Relaxed surfaces of LaIrNiGa2 (P4/nmm)

Miller indices refer to the conventional cell with roughly a = 4.3 Å, c = 9.9 Å. A slab's termination, or an adsorbate's site, needn't be the most stable one. Unless it was free, the lattice is the bulk crystal's, which may come from another functional.

A (001) slab (4 Ga, 2 Ir, 2 La and 2 Ni atoms), relaxed in RPBE with the first 6 atoms held:
10
Lattice="4.3469 0 0 0 4.3469 0 0 0 24.424" pbc="T T F"
Ga 3.26 3.26 6.653
Ni 3.26 1.087 7.643
Ni 1.087 3.26 7.643
Ga 1.087 1.087 8.762
La 3.26 3.26 10.122
Ir 1.087 1.087 11.341
Ga 3.26 1.087 12.732
Ga 1.087 3.26 12.732
Ir 3.26 3.26 14.204
La 1.087 1.087 15.089

A (001) slab with C added as an adsorbate (1 C, 8 Ga, 4 Ir, 4 La and 4 Ni atoms), relaxed in RPBE with the first 12 atoms held:
21
Lattice="4.3469 4.3469 0 -4.3469 4.3469 0 0 0 24.424" pbc="T T F"
Ga -1.087 3.26 6.653
Ga 3.26 3.26 6.653
Ni -1.087 1.087 7.643
Ni -3.26 3.26 7.643
Ni 1.087 3.26 7.643
Ni -1.087 5.434 7.643
Ga 1.087 1.087 8.762
Ga 1.087 5.434 8.762
La -1.087 3.26 10.122
La 3.26 3.26 10.122
Ir 1.087 1.087 11.341
Ir 1.087 5.434 11.341
Ga -1.087 5.434 12.532
Ga -1.087 1.087 12.781
Ga -3.26 3.26 12.815
Ga 1.087 3.26 12.815
Ir -1.087 3.509 14.307
Ir -1.087 7.358 14.307
C -1.087 5.434 14.801
La 0.746 1.087 15.249
La 1.427 5.434 15.249

A (001) slab with C added as an adsorbate (1 C, 8 Ga, 4 Ir, 4 La and 4 Ni atoms), relaxed in RPBE with the first 12 atoms held:
21
Lattice="4.3469 4.3469 0 -4.3469 4.3469 0 0 0 24.424" pbc="T T F"
Ga -1.087 3.26 6.653
Ga 3.26 3.26 6.653
Ni -1.087 1.087 7.643
Ni -3.26 3.26 7.643
Ni 1.087 3.26 7.643
Ni -1.087 5.434 7.643
Ga 1.087 1.087 8.762
Ga 1.087 5.434 8.762
La -1.087 3.26 10.122
La 3.26 3.26 10.122
Ir 1.087 1.087 11.341
Ir 1.087 5.434 11.341
Ga -3.175 3.26 12.74
Ga 1.1 3.26 12.692
Ga -1.1 5.437 12.751
Ga 3.247 5.43 12.751
Ir -1.029 3.26 14.18
Ir -1.016 7.607 14.22
La 0.969 1.18 15.229
La 0.969 5.34 15.229
C 2.439 3.26 15.82

A (001) slab with C added as an adsorbate (1 C, 8 Ga, 4 Ir, 4 La and 4 Ni atoms), relaxed in RPBE with the first 12 atoms held:
21
Lattice="4.3469 4.3469 0 -4.3469 4.3469 0 0 0 24.424" pbc="T T F"
Ga -1.087 3.26 6.653
Ga 3.26 3.26 6.653
Ni -1.087 1.087 7.643
Ni -3.26 3.26 7.643
Ni 1.087 3.26 7.643
Ni -1.087 5.434 7.643
Ga 1.087 1.087 8.762
Ga 1.087 5.434 8.762
La -1.087 3.26 10.122
La 3.26 3.26 10.122
Ir 1.087 1.087 11.341
Ir 1.087 5.434 11.341
Ga 1.094 3.249 12.712
Ga -1.098 5.441 12.712
Ga -1.088 1.153 12.769
Ga -3.194 3.259 12.769
Ir -1.023 3.324 14.197
Ir 3.283 3.283 14.192
La 1.09 1.09 15.235
La 0.953 5.3 15.211
C 2.884 2.884 15.913

A (001) slab with C added as an adsorbate (1 C, 8 Ga, 4 Ir, 4 La and 4 Ni atoms), relaxed in RPBE with the first 12 atoms held:
21
Lattice="4.3469 4.3469 0 -4.3469 4.3469 0 0 0 24.424" pbc="T T F"
Ga -1.087 3.26 6.653
Ga 3.26 3.26 6.653
Ni -1.087 1.087 7.643
Ni -3.26 3.26 7.643
Ni 1.087 3.26 7.643
Ni -1.087 5.434 7.643
Ga 1.087 1.087 8.762
Ga 1.087 5.434 8.762
La -1.087 3.26 10.122
La 3.26 3.26 10.122
Ir 1.087 1.087 11.341
Ir 1.087 5.434 11.341
Ga -1.087 1.139 12.743
Ga -3.208 3.26 12.743
Ga 1.035 3.26 12.743
Ga -1.087 5.382 12.743
Ir -1.087 3.26 14.247
Ir 3.26 3.26 14.168
La 1.087 1.087 15.198
La 1.087 5.434 15.198
C 3.26 3.26 15.963

A (001) slab with C added as an adsorbate (1 C, 8 Ga, 4 Ir, 4 La and 4 Ni atoms), relaxed in RPBE with the first 12 atoms held:
21
Lattice="4.3469 4.3469 0 -4.3469 4.3469 0 0 0 24.424" pbc="T T F"
La 1.087 1.087 6.828
La 1.087 5.434 6.828
Ir -1.087 3.26 7.715
Ir 3.26 3.26 7.715
Ga -1.087 1.087 9.186
Ga -3.26 3.26 9.186
Ga 1.087 3.26 9.186
Ga -1.087 5.434 9.186
Ir 1.087 1.087 10.583
Ir 1.087 5.434 10.583
La -1.087 3.26 11.802
La 3.26 3.26 11.802
Ga 0.99 1.243 13.148
Ga 1.185 5.277 13.249
Ni -0.858 2.853 14.389
Ni 3.445 4.756 14.389
Ni -1.082 5.496 14.421
Ni 1.607 3.128 14.484
Ga -3.168 3.355 14.72
C -0.904 7.293 14.702
Ga 0.211 4.23 16.137

A (001) slab (8 Ga, 4 Ir, 4 La and 4 Ni atoms), relaxed in RPBE with the first 12 atoms held:
20
Lattice="4.3469 4.3469 0 -4.3469 4.3469 0 0 0 24.424" pbc="T T F"
Ga -1.087 3.26 6.653
Ga 3.26 3.26 6.653
Ni -1.087 1.087 7.643
Ni -3.26 3.26 7.643
Ni 1.087 3.26 7.643
Ni -1.087 5.434 7.643
Ga 1.087 1.087 8.762
Ga 1.087 5.434 8.762
La -1.087 3.26 10.122
La 3.26 3.26 10.122
Ir 1.087 1.087 11.341
Ir 1.087 5.434 11.341
Ga -1.087 1.087 12.732
Ga -3.26 3.26 12.732
Ga 1.087 3.26 12.732
Ga -1.087 5.434 12.733
Ir -1.087 3.26 14.199
Ir 3.26 3.261 14.199
La 1.085 1.087 15.092
La 1.088 5.434 15.092
